Relaxed crystal structures

Fe3CoGe4 (R3), relaxed in r2SCAN:
{"group": "R3", "cell": {"a": 6.569, "c": 8.139}, "sites": [["Co", "3a", 0, 0, 0.136], ["Fe", "9b", 0.345, 0.4268, 0.291], ["Ge", "3a", 0, 0, 0.8478], ["Ge", "9b", 0.951, 0.2257, 0.3867]]}

Mn2CoGe2 (Pmma), relaxed in r2SCAN:
{"group": "Pmma", "cell": {"a": 5.37, "b": 3.953, "c": 6.744}, "sites": [["Mn", "2a", 0, 0, 0], ["Mn", "2d", 0, 0.5, 0.5], ["Co", "2e", 0.25, 0, 0.3206], ["Ge", "2e", 0.25, 0, 0.6755], ["Ge", "2f", 0.25, 0.5, 0.1346]]}

MnFeCoGe2 (Pmma), relaxed in r2SCAN:
{"group": "Pmma", "cell": {"a": 5.172, "b": 3.975, "c": 6.742}, "sites": [["Fe", "2a", 0, 0, 0], ["Mn", "2d", 0, 0.5, 0.5], ["Co", "2e", 0.25, 0, 0.3117], ["Ge", "2e", 0.25, 0, 0.672], ["Ge", "2f", 0.25, 0.5, 0.1222]]}

Mn4FeCoGe4 (Pmm2), relaxed in r2SCAN:
{"group": "Pmm2", "cell": {"a": 5.362, "b": 3.987, "c": 6.714}, "sites": [["Mn", "2e", 0.2498, 0, 0], ["Mn", "2f", 0.2494, 0.5, 0.4973], ["Co", "1a", 0, 0, 0.3221], ["Fe", "1c", 0.5, 0, 0.6793], ["Ge", "1a", 0, 0, 0.677], ["Ge", "1c", 0.5, 0, 0.3228], ["Ge", "1b", 0, 0.5, 0.1346], ["Ge", "1d", 0.5, 0.5, 0.8643]]}

Mn2CoGe2 (P-6m2), relaxed in r2SCAN:
{"group": "P-6m2", "cell": {"a": 3.96, "c": 5.382}, "sites": [["Mn", "2g", 0, 0, 0.2551], ["Ge", "1c", "1/3", "2/3", 0], ["Co", "1e", "2/3", "1/3", 0], ["Ge", "1f", "2/3", "1/3", 0.5]]}

Mn4CoGe4 (Pmm2), relaxed in r2SCAN:
{"group": "Pmm2", "cell": {"a": 5.488, "b": 3.833, "c": 6.589}, "sites": [["Mn", "2e", 0.2568, 0, 0], ["Mn", "2f", 0.2509, 0.5, 0.511], ["Co", "1a", 0, 0, 0.338], ["Ge", "1a", 0, 0, 0.6904], ["Ge", "1c", 0.5, 0, 0.338], ["Ge", "1b", 0, 0.5, 0.1409], ["Ge", "1d", 0.5, 0.5, 0.848]]}

Mn4CoRhGe4 (Pmm2), relaxed in r2SCAN:
{"group": "Pmm2", "cell": {"a": 5.362, "b": 4.001, "c": 6.941}, "sites": [["Mn", "2e", 0.2467, 0, 0], ["Mn", "2f", 0.2477, 0.5, 0.4825], ["Co", "1a", 0, 0, 0.3085], ["Rh", "1c", 0.5, 0, 0.6698], ["Ge", "1a", 0, 0, 0.6663], ["Ge", "1c", 0.5, 0, 0.3137], ["Ge", "1b", 0, 0.5, 0.1262], ["Ge", "1d", 0.5, 0.5, 0.8757]]}

Mn2CoGe2 (C2/m), relaxed in r2SCAN:
{"group": "I2/m", "cell": {"a": 10.79, "b": 3.938, "c": 6.784, "beta": 92.17}, "sites": [["Mn", "2a", 0, 0, 0], ["Mn", "2d", 0.5, 0, 0], ["Mn", "4i", 0.255, 0, -0.0084], ["Co", "4i", 0.1196, 0, 0.3344], ["Ge", "4i", 0.1176, 0, 0.6821], ["Ge", "4i", 0.6365, 0, 0.6476]]}

Mn2CoGe2 (Amm2), relaxed in r2SCAN:
{"group": "Amm2", "cell": {"a": 5.384, "b": 11.773, "c": 6.814}, "sites": [["Mn", "4c", 0.2511, 0, 0], ["Mn", "8f", 0.2489, 0.3307, 0.0193], ["Co", "4d", 0, 0.3277, 0.3539], ["Co", "2b", 0.5, 0, 0.6526], ["Ge", "2a", 0, 0, 0.6643], ["Ge", "4d", 0, 0.3523, 0.6978], ["Ge", "2b", 0.5, 0, 0.3135], ["Ge", "4e", 0.5, 0.3277, 0.3532]]}

Mn4CoNiGe4 (Pmn21), relaxed in r2SCAN:
{"group": "Pmn2_1", "cell": {"a": 5.426, "b": 6.827, "c": 7.747}, "sites": [["Mn", "4b", 0.25, 0.987, 0.129], ["Mn", "4b", 0.249, 0.4839, 0.3729], ["Co", "2a", 0, 0.1527, 0.3672], ["Ni", "2a", 0, 0.6519, 0.1332], ["Ge", "2a", 0, 0.8081, 0.4053], ["Ge", "2a", 0, 0.3088, 0.0944], ["Ge", "2a", 0, 0.8451, 0.8696], ["Ge", "2a", 0, 0.3426, 0.635]]}
